Relaxed structures from a DFT study of an adlayer of NiCp on Ni-terminated δ-Ni2Si(100) (axes b < a < c)

They can include metastable forms and reference structures, such as a clean host or a free molecule. Learned potentials proposed many of the starting structures, and made any amorphous part.

A slab (C25H25Ni77Si36), relaxed in rev-vdW-DF2 with the first 48 atoms held:
163
Lattice="13.1821 0 0 -5.6624 11.904 0 0 0 27.5" pbc="T T F"
Ni -0.02 1.707 6
Ni 10.021 3.691 6
Ni 6.881 5.675 6
Ni 3.74 7.659 6
Ni 0.599 9.643 6
Ni -2.542 11.627 6
Ni 4.464 1.849 6.646
Ni 1.323 3.833 6.646
Ni -1.818 5.817 6.646
Ni 8.223 7.801 6.646
Ni 5.083 9.785 6.646
Ni 1.942 11.769 6.646
Si 8.826 1.8 6.872
Si 5.686 3.784 6.872
Si 2.545 5.768 6.872
Si -0.596 7.752 6.872
Si -3.737 9.736 6.872
Si 6.305 11.72 6.872
Si 2.235 1.8 7.232
Si -0.905 3.784 7.232
Si 9.136 5.768 7.232
Si 5.995 7.752 7.232
Si 2.854 9.736 7.232
Si -0.286 11.72 7.232
Ni 11.055 1.849 7.459
Ni 7.914 3.833 7.459
Ni 4.773 5.817 7.459
Ni 1.632 7.801 7.459
Ni -1.508 9.785 7.459
Ni -4.649 11.769 7.459
Ni 6.571 1.707 8.104
Ni 3.43 3.691 8.104
Ni 0.289 5.675 8.104
Ni -2.851 7.659 8.104
Ni 7.19 9.643 8.104
Ni 4.049 11.627 8.104
Ni 3.47 0.277 8.508
Ni 0.33 2.261 8.508
Ni 10.371 4.245 8.508
Ni 7.23 6.229 8.508
Ni 4.09 8.213 8.508
Ni 0.949 10.197 8.508
Ni 12.169 0.135 9.154
Ni 9.028 2.119 9.154
Ni 5.887 4.103 9.154
Ni 2.747 6.087 9.154
Ni -0.394 8.071 9.154
Ni -3.535 10.055 9.154
Si 7.808 0.179 9.307
Si 4.655 2.169 9.284
Si 8.424 8.106 9.319
Si 5.275 10.096 9.294
Si 1.526 4.156 9.382
Si -1.62 6.138 9.363
Si 1.219 0.183 9.675
Si 11.247 2.14 9.788
Si 8.119 4.122 9.773
Si 4.937 6.11 9.775
Si 1.811 8.077 9.798
Si -1.334 10.081 9.793
Ni 5.568 0.107 9.88
Ni -0.719 4.081 9.932
Ni 6.184 8.058 9.899
Ni 3.039 10.029 9.902
Ni 2.423 2.104 9.952
Ni 9.318 6.066 9.957
Ni 7.572 10.213 10.55
Ni 10.047 0.252 10.566
Ni 6.919 2.223 10.553
Ni 3.724 4.231 10.588
Ni 0.605 6.17 10.615
Ni -2.523 8.2 10.581
Ni 0.05 1.627 11.018
Ni 6.893 5.74 10.962
Ni -2.656 11.652 11.044
Ni 10.101 3.721 11.078
Ni 3.801 7.718 11.062
Ni 0.605 9.707 11.064
Ni 4.468 1.823 11.48
Ni 5.086 9.782 11.534
Ni 1.318 3.8 11.632
Ni -1.876 5.86 11.613
Ni 8.198 7.843 11.568
Ni 1.978 11.789 11.552
Si 6.352 11.674 11.918
Si 5.68 3.768 12.015
Si -3.808 9.751 12.036
Si 8.812 1.776 12.151
Si -0.932 3.839 12.24
Ni 7.927 3.88 12.216
Si -0.637 7.734 12.166
Ni 1.642 7.782 12.222
Si 5.997 7.775 12.227
Si 2.841 9.749 12.209
Si -0.197 11.73 12.178
Si 2.216 1.794 12.301
Ni 11.087 1.814 12.338
Si 2.495 5.66 12.268
Ni 4.746 5.801 12.286
Si 9.101 5.844 12.32
Ni -1.52 9.841 12.328
Ni -4.61 11.81 12.779
Ni 6.571 1.785 12.939
Ni 3.556 3.541 13.005
Ni 0.243 5.698 13.034
Ni -2.878 7.75 13.013
Ni 7.179 9.721 12.966
Ni 4.051 11.613 12.969
Ni 3.617 0.273 13.397
Ni 0.151 2.243 13.44
Ni 6.983 6.049 13.409
Ni 11.948 0.034 14.127
Ni -3.198 10.088 14.189
C 5.819 2.768 14.701
C 4.354 2.794 14.761
H 6.423 3.664 14.808
C -0.65 4.851 14.78
H -1.7 5.147 14.763
C 6.276 1.445 14.925
H -2.793 7.16 14.935
H 6.379 8.015 14.887
H 3.016 11.696 14.94
H 4.55 9.478 15.049
C 5.105 0.614 15.149
C 3.949 1.424 15.107
C -0.243 3.455 15.081
C 0.439 5.703 15.131
C 6.278 6.95 15.111
C 4.106 11.678 15.058
C -2.911 8.234 15.183
H 7.274 1.177 15.276
H 3.872 3.65 15.252
H 0.376 6.779 15.301
C 4.872 10.489 15.29
H 4.046 6.87 15.422
H -0.777 8.931 15.401
H 2.979 1.165 15.534
H -0.994 2.776 15.485
H 8.055 8.441 15.525
H -0.477 11.491 15.482
C 10.567 0.872 15.575
H 10.246 1.913 15.581
C 1.079 3.547 15.643
C 1.496 4.87 15.638
H 8.395 6.313 15.645
C 5.024 6.447 15.649
C -4.138 8.866 15.611
C -1.836 9.114 15.575
C 7.327 6.118 15.661
C 6.083 10.838 15.95
H 1.65 2.703 16.025
H 2.46 5.243 15.979
C 11.747 0.347 16.175
C -3.81 10.096 16.242
C -2.399 10.232 16.239
H 6.807 10.121 16.317
C 6.713 5.181 16.514
C 5.309 5.403 16.517
H 12.501 0.913 16.718
H -4.501 10.811 16.677
H -1.862 11.055 16.698
H 7.234 4.412 17.083
H 4.587 4.823 17.091

A slab (C25H25Ni77Si36), relaxed in rev-vdW-DF2 with the first 48 atoms held:
163
Lattice="13.1821 0 0 -5.6624 11.904 0 0 0 27.5" pbc="T T F"
Ni -0.02 1.707 6
Ni 10.021 3.691 6
Ni 6.881 5.675 6
Ni 3.74 7.659 6
Ni 0.599 9.643 6
Ni -2.542 11.627 6
Ni 4.464 1.849 6.646
Ni 1.323 3.833 6.646
Ni -1.818 5.817 6.646
Ni 8.223 7.801 6.646
Ni 5.083 9.785 6.646
Ni 1.942 11.769 6.646
Si 8.826 1.8 6.872
Si 5.686 3.784 6.872
Si 2.545 5.768 6.872
Si -0.596 7.752 6.872
Si -3.737 9.736 6.872
Si 6.305 11.72 6.872
Si 2.235 1.8 7.232
Si -0.905 3.784 7.232
Si 9.136 5.768 7.232
Si 5.995 7.752 7.232
Si 2.854 9.736 7.232
Si -0.286 11.72 7.232
Ni 11.055 1.849 7.459
Ni 7.914 3.833 7.459
Ni 4.773 5.817 7.459
Ni 1.632 7.801 7.459
Ni -1.508 9.785 7.459
Ni -4.649 11.769 7.459
Ni 6.571 1.707 8.104
Ni 3.43 3.691 8.104
Ni 0.289 5.675 8.104
Ni -2.851 7.659 8.104
Ni 7.19 9.643 8.104
Ni 4.049 11.627 8.104
Ni 3.47 0.277 8.508
Ni 0.33 2.261 8.508
Ni 10.371 4.245 8.508
Ni 7.23 6.229 8.508
Ni 4.09 8.213 8.508
Ni 0.949 10.197 8.508
Ni 12.169 0.135 9.154
Ni 9.028 2.119 9.154
Ni 5.887 4.103 9.154
Ni 2.747 6.087 9.154
Ni -0.394 8.071 9.154
Ni -3.535 10.055 9.154
Si 4.665 2.162 9.339
Si 1.522 4.144 9.286
Si -1.616 6.141 9.323
Si 8.419 8.112 9.295
Si 5.285 10.095 9.312
Si 7.798 0.181 9.361
Si 1.215 0.153 9.752
Si 11.232 2.149 9.772
Si 8.098 4.125 9.776
Si 4.947 6.114 9.755
Si 1.828 8.084 9.789
Si -1.328 10.082 9.785
Ni 5.555 0.115 9.948
Ni 2.438 2.09 9.913
Ni -0.723 4.091 9.894
Ni 9.326 6.062 9.904
Ni 6.173 8.049 9.918
Ni 3.055 10.029 9.912
Ni 10.044 0.243 10.553
Ni 6.897 2.241 10.569
Ni 3.771 4.237 10.623
Ni 0.609 6.214 10.567
Ni -2.509 8.172 10.574
Ni 7.534 10.187 10.579
Ni 0.016 1.72 10.963
Ni 6.871 5.724 10.99
Ni 0.667 9.707 10.991
Ni 10.023 3.713 11.069
Ni 3.784 7.647 11.104
Ni -2.559 11.68 11.099
Ni 1.336 3.833 11.486
Ni 8.214 7.83 11.505
Ni 4.443 1.828 11.606
Ni -1.831 5.808 11.57
Ni 5.094 9.747 11.57
Ni 1.946 11.773 11.615
Si 5.61 3.72 12.006
Si 6.288 11.636 11.97
Si 8.827 1.803 12.072
Si 2.554 5.755 12.089
Si -3.732 9.754 12.051
Si 2.253 1.828 12.245
Si -0.939 3.819 12.187
Si 9.18 5.792 12.21
Si -0.656 7.634 12.157
Si 2.893 9.748 12.22
Ni -1.437 9.773 12.222
Ni 11.102 1.84 12.297
Ni 7.886 3.896 12.314
Ni 1.597 7.822 12.292
Si 5.991 7.765 12.253
Si -0.26 11.755 12.295
Ni -4.692 11.821 12.446
Ni 4.841 5.791 12.48
Ni 0.344 5.598 12.945
Ni 4.094 11.658 12.945
Ni 6.618 1.768 12.985
Ni -2.887 7.721 12.97
Ni 7.283 9.601 13.018
Ni 3.348 3.749 13.085
Ni 0.268 2.267 13.342
Ni 7.291 6.232 13.411
Ni 0.943 10.099 13.561
Ni 12.037 0.33 14.131
Ni 6.121 4.047 14.16
C -3.605 8.678 14.73
C 8.114 8.88 14.749
H 3.465 11.619 14.75
H 7.526 1.351 14.786
C 0.906 4.97 14.81
H 1.628 7.488 14.831
C 2.349 4.678 14.871
H -0.961 8.275 14.898
H -2.917 9.507 14.903
C 2.523 3.285 15.013
C 0.238 3.686 15.034
C -3.326 7.305 14.952
C 1.261 8.491 15.027
C 6.998 2.259 15.107
C 1.211 2.662 15.14
H 3.111 5.434 15.067
C 7.536 7.568 15.075
C -0.102 8.906 15.092
C 4.506 11.845 15.056
C 8.58 6.623 15.152
H 10.119 2.179 15.304
H 3.418 2.781 15.343
H -0.81 3.619 15.324
H 8.692 3.723 15.303
H -2.39 6.88 15.32
C 2.072 9.619 15.349
H 7.762 9.753 15.304
H 4.911 1.548 15.443
H 0.517 5.841 15.356
H 3.153 9.601 15.433
H 5.413 9.805 15.371
C -0.132 10.287 15.435
C 10.627 1.238 15.492
C 7.648 3.49 15.493
H 6.531 7.441 15.485
C 5.472 10.88 15.524
H 1.081 1.68 15.591
C 5.649 2.336 15.576
H 8.54 5.654 15.626
C 1.217 10.726 15.606
H -1.025 10.891 15.576
H 1.524 11.709 15.948
C 11.827 1.063 16.218
C 5.465 3.591 16.217
C 6.704 4.289 16.197
C 6.491 11.582 16.223
H -0.78 1.85 16.695
H 4.55 3.949 16.681
H 6.881 5.25 16.67
H 7.355 11.142 16.716

A slab (C30H30Ni78Si36), relaxed in rev-vdW-DF2 with the first 48 atoms held:
174
Lattice="13.1821 0 0 -5.6624 11.904 0 0 0 27.5" pbc="T T F"
Ni -0.02 1.707 6
Ni 10.021 3.691 6
Ni 6.881 5.675 6
Ni 3.74 7.659 6
Ni 0.599 9.643 6
Ni -2.542 11.627 6
Ni 4.464 1.849 6.646
Ni 1.323 3.833 6.646
Ni -1.818 5.817 6.646
Ni 8.223 7.801 6.646
Ni 5.083 9.785 6.646
Ni 1.942 11.769 6.646
Si 8.826 1.8 6.872
Si 5.686 3.784 6.872
Si 2.545 5.768 6.872
Si -0.596 7.752 6.872
Si -3.737 9.736 6.872
Si 6.305 11.72 6.872
Si 2.235 1.8 7.232
Si -0.905 3.784 7.232
Si 9.136 5.768 7.232
Si 5.995 7.752 7.232
Si 2.854 9.736 7.232
Si -0.286 11.72 7.232
Ni 11.055 1.849 7.459
Ni 7.914 3.833 7.459
Ni 4.773 5.817 7.459
Ni 1.632 7.801 7.459
Ni -1.508 9.785 7.459
Ni -4.649 11.769 7.459
Ni 6.571 1.707 8.104
Ni 3.43 3.691 8.104
Ni 0.289 5.675 8.104
Ni -2.851 7.659 8.104
Ni 7.19 9.643 8.104
Ni 4.049 11.627 8.104
Ni 3.47 0.277 8.508
Ni 0.33 2.261 8.508
Ni 10.371 4.245 8.508
Ni 7.23 6.229 8.508
Ni 4.09 8.213 8.508
Ni 0.949 10.197 8.508
Ni 12.169 0.135 9.154
Ni 9.028 2.119 9.154
Ni 5.887 4.103 9.154
Ni 2.747 6.087 9.154
Ni -0.394 8.071 9.154
Ni -3.535 10.055 9.154
Si 7.809 0.186 9.339
Si 4.658 2.17 9.298
Si -1.622 6.14 9.328
Si 8.412 8.113 9.345
Si 5.287 10.091 9.333
Si 1.533 4.158 9.378
Si 1.211 0.182 9.678
Si 11.253 2.145 9.795
Si 8.115 4.111 9.78
Si 4.947 6.107 9.763
Si 1.801 8.09 9.774
Si -1.328 10.088 9.79
Ni 5.568 0.112 9.901
Ni -0.704 4.103 9.917
Ni 9.318 6.071 9.938
Ni 3.044 10.037 9.897
Ni 2.423 2.107 9.953
Ni 6.184 8.048 9.968
Ni 10.044 0.249 10.562
Ni 6.924 2.204 10.585
Ni 3.735 4.226 10.597
Ni -2.548 8.214 10.571
Ni 7.578 10.212 10.586
Ni 0.66 6.214 10.655
Ni 6.914 5.74 10.946
Ni 3.736 7.7 10.946
Ni 0.066 1.641 11.027
Ni 0.651 9.704 11.045
Ni -2.66 11.658 11.017
Ni 10.108 3.741 11.073
Ni 4.461 1.826 11.499
Ni 1.338 3.836 11.638
Ni -1.848 5.875 11.572
Ni 8.188 7.855 11.608
Ni 5.104 9.741 11.576
Ni 1.989 11.799 11.604
Si 6.352 11.674 11.927
Si 5.689 3.773 12.035
Si -0.625 7.751 12.05
Si -3.813 9.761 12.107
Si 8.815 1.754 12.242
Si -0.93 3.846 12.207
Ni 7.936 3.844 12.214
Ni 4.773 5.846 12.226
Si 2.862 9.784 12.195
Si -0.189 11.737 12.212
Si 2.235 1.848 12.318
Ni 11.092 1.824 12.306
Si 2.519 5.684 12.26
Si 9.141 5.829 12.276
Ni -1.5 9.854 12.263
Ni 1.636 7.799 12.394
Si 6.019 7.781 12.408
Ni -4.602 11.847 12.764
Ni 6.529 1.779 13.007
Ni 3.59 3.642 13.03
Ni -2.852 7.747 12.99
Ni 7.176 9.75 13.046
Ni 4.129 11.604 12.973
Ni 0.195 5.689 13.06
Ni 3.927 8.123 13.348
Ni 3.579 0.292 13.381
Ni 0.142 2.307 13.436
Ni 7.11 5.964 13.361
Ni 12.072 0.224 14.127
H 1.305 7.567 14.178
Ni -3.012 10.048 14.21
C 2.105 8.278 14.52
H -1.903 5.426 14.627
C -0.923 4.958 14.686
C 6.072 2.768 14.806
C 4.835 3.576 14.811
H 0.93 10.179 14.769
H 3.705 10.866 14.755
C 3.744 2.694 14.938
C -0.784 3.501 14.909
H 8.029 7.241 14.905
H -0.636 8.402 14.947
C 4.234 1.311 14.995
C 5.705 1.407 14.95
C 4.695 11.282 15.029
H 11.504 2.909 15.085
H 7.038 3.195 15.075
H 4.842 4.633 15.075
H -3.036 7.114 15.114
H 5.973 9.414 15.104
C 0.243 5.582 15.225
C 1.694 9.508 15.163
H 6.369 0.617 15.307
H 2.751 2.963 15.274
C 7.58 6.32 15.291
H 3.51 6.683 15.302
C 3.185 7.726 15.329
C -2.849 8.179 15.288
C -1.566 8.821 15.312
C 5.877 10.483 15.303
H 9.367 4.92 15.444
H 0.323 6.625 15.523
C 10.559 0.657 15.647
H 9.836 1.472 15.636
C 0.475 3.312 15.568
C 1.093 4.562 15.733
H 3.772 0.673 15.754
C 8.402 5.244 15.834
C -3.781 9.077 15.929
C -1.704 10.088 15.927
H 0.844 2.368 15.968
H 5.636 7.154 16.058
H -0.892 10.784 16.111
C 6.773 11.298 16.061
H 2.057 4.745 16.207
C 6.42 6.408 16.155
H 8.363 8.848 16.154
C 11.827 0.659 16.277
C 2.45 9.675 16.315
C -3.069 10.248 16.314
C 3.375 8.601 16.417
H 7.742 10.995 16.431
H 12.257 1.486 16.833
C 7.74 4.698 16.918
H -3.468 11.102 16.858
H 2.387 10.516 17.006
C 6.513 5.42 17.119
H 4.088 8.457 17.229
H 8.082 3.857 17.521
H 5.784 5.218 17.904

A slab (C30H30Ni78Si36), relaxed in rev-vdW-DF2 with the first 48 atoms held:
174
Lattice="13.1821 0 0 -5.6624 11.904 0 0 0 27.5" pbc="T T F"
Ni -0.02 1.707 6
Ni 10.021 3.691 6
Ni 6.881 5.675 6
Ni 3.74 7.659 6
Ni 0.599 9.643 6
Ni -2.542 11.627 6
Ni 4.464 1.849 6.646
Ni 1.323 3.833 6.646
Ni -1.818 5.817 6.646
Ni 8.223 7.801 6.646
Ni 5.083 9.785 6.646
Ni 1.942 11.769 6.646
Si 8.826 1.8 6.872
Si 5.686 3.784 6.872
Si 2.545 5.768 6.872
Si -0.596 7.752 6.872
Si -3.737 9.736 6.872
Si 6.305 11.72 6.872
Si 2.235 1.8 7.232
Si -0.905 3.784 7.232
Si 9.136 5.768 7.232
Si 5.995 7.752 7.232
Si 2.854 9.736 7.232
Si -0.286 11.72 7.232
Ni 11.055 1.849 7.459
Ni 7.914 3.833 7.459
Ni 4.773 5.817 7.459
Ni 1.632 7.801 7.459
Ni -1.508 9.785 7.459
Ni -4.649 11.769 7.459
Ni 6.571 1.707 8.104
Ni 3.43 3.691 8.104
Ni 0.289 5.675 8.104
Ni -2.851 7.659 8.104
Ni 7.19 9.643 8.104
Ni 4.049 11.627 8.104
Ni 3.47 0.277 8.508
Ni 0.33 2.261 8.508
Ni 10.371 4.245 8.508
Ni 7.23 6.229 8.508
Ni 4.09 8.213 8.508
Ni 0.949 10.197 8.508
Ni 12.169 0.135 9.154
Ni 9.028 2.119 9.154
Ni 5.887 4.103 9.154
Ni 2.747 6.087 9.154
Ni -0.394 8.071 9.154
Ni -3.535 10.055 9.154
Si 7.809 0.186 9.342
Si 4.658 2.17 9.297
Si -1.623 6.14 9.325
Si 8.412 8.114 9.347
Si 5.286 10.091 9.331
Si 1.534 4.158 9.379
Si 1.212 0.181 9.679
Si 11.252 2.146 9.795
Si 8.115 4.111 9.78
Si 4.947 6.108 9.763
Si 1.801 8.09 9.773
Si -1.328 10.088 9.79
Ni 5.568 0.112 9.901
Ni -0.704 4.104 9.915
Ni 9.318 6.071 9.937
Ni 3.044 10.037 9.897
Ni 2.423 2.107 9.953
Ni 6.184 8.049 9.968
Ni 10.042 0.251 10.562
Ni 6.926 2.204 10.587
Ni 3.735 4.227 10.595
Ni -2.549 8.216 10.572
Ni 7.581 10.21 10.591
Ni 0.661 6.214 10.656
Ni 6.916 5.741 10.947
Ni 3.735 7.7 10.945
Ni 0.066 1.647 11.022
Ni 0.652 9.705 11.045
Ni -2.658 11.658 11.018
Ni 10.107 3.743 11.074
Ni 4.461 1.829 11.499
Ni 1.34 3.84 11.639
Ni -1.847 5.877 11.569
Ni 8.189 7.857 11.611
Ni 5.103 9.742 11.573
Ni 1.99 11.8 11.608
Si 6.351 11.677 11.915
Si 5.689 3.773 12.031
Si -0.623 7.751 12.046
Si -3.813 9.76 12.12
Si -0.93 3.849 12.204
Ni 7.935 3.845 12.217
Ni 4.776 5.846 12.224
Si 2.862 9.783 12.195
Si -0.189 11.738 12.21
Si 8.814 1.754 12.253
Ni 11.092 1.827 12.303
Si 2.237 1.852 12.319
Si 2.52 5.687 12.266
Si 9.142 5.83 12.274
Ni -1.498 9.856 12.265
Ni 1.635 7.8 12.396
Si 6.018 7.782 12.403
Ni -4.601 11.849 12.754
Ni 6.525 1.78 13.011
Ni 3.59 3.649 13.029
Ni -2.848 7.747 12.992
Ni 4.134 11.602 12.973
Ni 0.194 5.689 13.061
Ni 7.168 9.754 13.052
Ni 3.925 8.116 13.347
Ni 3.581 0.299 13.384
Ni 0.142 2.309 13.431
Ni 7.115 5.974 13.362
Ni 12.084 0.234 14.114
H 1.312 7.568 14.192
Ni -3 10.049 14.219
C 2.115 8.278 14.528
H -1.923 5.391 14.602
C -0.935 4.942 14.678
H 3.757 10.815 14.747
C 6.072 2.77 14.809
C 4.845 3.592 14.811
H 0.952 10.189 14.769
C 3.743 2.724 14.938
C -0.773 3.489 14.915
H 8.06 7.262 14.895
H -0.602 8.437 14.903
C 4.217 1.335 14.999
C 5.689 1.415 14.957
C 4.739 11.244 15.022
H 11.522 2.887 15.096
H 7.042 3.187 15.079
H 4.863 4.65 15.068
H -2.982 7.116 15.114
H 6.052 9.396 15.071
C 0.213 5.593 15.221
C 1.711 9.515 15.166
H 6.345 0.617 15.312
H 2.753 3.009 15.274
C 7.596 6.351 15.286
H 3.519 6.684 15.313
C 3.195 7.727 15.337
C -2.805 8.183 15.291
C -1.529 8.842 15.29
C 5.943 10.466 15.268
H 9.36 4.926 15.455
H 0.266 6.64 15.514
C 0.48 3.332 15.594
C 10.582 0.614 15.658
H 9.843 1.414 15.667
H 3.745 0.699 15.753
C 1.075 4.592 15.751
C 8.397 5.264 15.836
C -1.67 10.104 15.915
H 0.866 2.396 15.997
H 5.658 7.214 16.037
C -3.732 9.065 15.958
C 6.83 11.292 16.026
C 6.431 6.458 16.142
H -0.864 10.81 16.088
H 2.031 4.796 16.233
H 8.42 8.823 16.204
C 11.86 0.635 16.27
C 2.472 9.685 16.314
C -3.028 10.243 16.333
C 3.392 8.607 16.42
H 7.814 11.008 16.372
H 12.28 1.464 16.831
C 7.72 4.73 16.916
H -3.425 11.086 16.894
H 2.415 10.53 17
C 6.502 5.47 17.108
H 4.107 8.466 17.23
H 8.046 3.886 17.524
H 5.765 5.279 17.888

A slab (C30H30Ni78Si36), relaxed in rev-vdW-DF2 with the first 48 atoms held:
174
Lattice="13.1821 0 0 -5.6624 11.904 0 0 0 27.5" pbc="T T F"
Ni -0.02 1.707 6
Ni 10.021 3.691 6
Ni 6.881 5.675 6
Ni 3.74 7.659 6
Ni 0.599 9.643 6
Ni -2.542 11.627 6
Ni 4.464 1.849 6.646
Ni 1.323 3.833 6.646
Ni -1.818 5.817 6.646
Ni 8.223 7.801 6.646
Ni 5.083 9.785 6.646
Ni 1.942 11.769 6.646
Si 8.826 1.8 6.872
Si 5.686 3.784 6.872
Si 2.545 5.768 6.872
Si -0.596 7.752 6.872
Si -3.737 9.736 6.872
Si 6.305 11.72 6.872
Si 2.235 1.8 7.232
Si -0.905 3.784 7.232
Si 9.136 5.768 7.232
Si 5.995 7.752 7.232
Si 2.854 9.736 7.232
Si -0.286 11.72 7.232
Ni 11.055 1.849 7.459
Ni 7.914 3.833 7.459
Ni 4.773 5.817 7.459
Ni 1.632 7.801 7.459
Ni -1.508 9.785 7.459
Ni -4.649 11.769 7.459
Ni 6.571 1.707 8.104
Ni 3.43 3.691 8.104
Ni 0.289 5.675 8.104
Ni -2.851 7.659 8.104
Ni 7.19 9.643 8.104
Ni 4.049 11.627 8.104
Ni 3.47 0.277 8.508
Ni 0.33 2.261 8.508
Ni 10.371 4.245 8.508
Ni 7.23 6.229 8.508
Ni 4.09 8.213 8.508
Ni 0.949 10.197 8.508
Ni 12.169 0.135 9.154
Ni 9.028 2.119 9.154
Ni 5.887 4.103 9.154
Ni 2.747 6.087 9.154
Ni -0.394 8.071 9.154
Ni -3.535 10.055 9.154
Si 4.64 2.16 9.34
Si 1.535 4.139 9.326
Si -1.609 6.143 9.282
Si 8.421 8.113 9.261
Si 5.284 10.102 9.324
Si 7.799 0.175 9.373
Si 1.205 0.158 9.774
Si 11.241 2.148 9.787
Si 8.102 4.115 9.752
Si 4.935 6.13 9.769
Si 1.807 8.082 9.799
Si -1.321 10.069 9.791
Ni 5.552 0.12 9.933
Ni -0.703 4.096 9.857
Ni 9.331 6.06 9.858
Ni 6.176 8.062 9.894
Ni 3.052 10.025 9.902
Ni 2.409 2.074 9.993
Ni 3.732 4.24 10.549
Ni 10.028 0.238 10.552
Ni 6.914 2.206 10.557
Ni 0.626 6.205 10.611
Ni -2.493 8.156 10.587
Ni 7.548 10.173 10.611
Ni 6.889 5.711 10.942
Ni 0.049 1.763 11.047
Ni 0.676 9.738 11
Ni 9.988 3.724 11.062
Ni 3.731 7.67 11.099
Ni -2.548 11.622 11.08
Ni 8.235 7.78 11.449
Ni -1.837 5.8 11.502
Ni 4.353 1.788 11.596
Ni 1.381 3.87 11.563
Ni 5.101 9.743 11.595
Ni 1.961 11.807 11.65
Si 5.621 3.708 11.819
Si -3.698 9.682 12.019
Si 6.293 11.608 11.961
Si -0.96 3.82 12.1
Si 8.786 1.816 12.158
Ni 11.074 1.866 12.234
Si 9.173 5.743 12.155
Si 2.528 5.772 12.241
Si -0.691 7.591 12.227
Si 5.977 7.754 12.197
Si 2.908 9.775 12.202
Ni 7.852 3.875 12.336
Ni 4.821 5.798 12.346
Ni 1.554 7.846 12.333
Ni -1.421 9.725 12.269
Si -0.286 11.738 12.256
Ni -4.697 11.73 12.419
Si 2.137 1.839 12.463
Ni 6.488 1.795 12.969
Ni 3.484 3.716 12.963
Ni 0.296 5.598 13.042
Ni -2.924 7.624 12.995
Ni 4.192 11.719 12.962
Ni 7.372 9.4 13.067
Ni 7.252 6.19 13.304
Ni 1.027 10.232 13.567
Ni 0.347 2.994 13.679
Ni 12.156 0.57 13.974
Ni 5.965 4.226 13.978
Ni 1.347 1.023 14.518
H -3.361 10.44 14.512
H 3.736 11.816 14.58
H 4.025 0.512 14.707
H 3.408 2.967 14.718
H -1.774 4.364 14.715
H 1.652 7.63 14.737
H 5.702 1.418 14.839
C 8.113 8.525 14.828
C -0.712 4.454 14.942
C 9.723 6.811 14.925
C -3.622 8.21 14.857
C 10.382 0.369 14.962
H 9.71 2.532 15.03
C 4.426 3.325 14.97
C 1.413 8.662 14.977
C 5.626 2.492 15.066
C -0.014 5.721 15.065
C 8.398 6.207 15.066
H -0.546 6.671 15.095
C 7.435 7.251 15.067
H 3.444 9.599 15.096
H -0.83 8.673 15.179
H -2.868 8.902 15.216
C 0.114 9.206 15.23
C 2.365 9.709 15.178
C -3.45 11.245 15.222
C 3.149 0.407 15.334
H -2.554 6.305 15.254
H 6.414 7.191 15.447
H 7.741 9.408 15.357
H 8.269 5.201 15.452
C 10.16 1.694 15.563
C 0.272 10.57 15.593
C 1.659 10.889 15.552
C 0.042 3.449 15.652
C 4.704 4.542 15.68
C 6.588 3.223 15.834
H 4.003 5.364 15.794
H 2.098 11.851 15.81
C 1.139 5.466 15.907
H -0.527 11.233 15.905
H 5.515 10.396 15.957
C 5.311 11.464 16.035
H -0.437 2.577 16.091
H 7.584 2.864 16.089
C -4.513 11.506 16.145
C 1.172 4.138 16.248
C 6.014 4.463 16.215
H 1.846 6.223 16.243
H 7.781 10.915 16.325
C 2.698 1.279 16.365
H 3.221 2.156 16.727
C 1.463 0.792 16.848
H 6.505 5.237 16.799
C 10.607 1.667 16.867
H 1.918 3.679 16.888
C 11.109 0.352 17.16
H 0.841 1.261 17.607
H 10.605 2.507 17.562
H 11.523 0.036 18.118
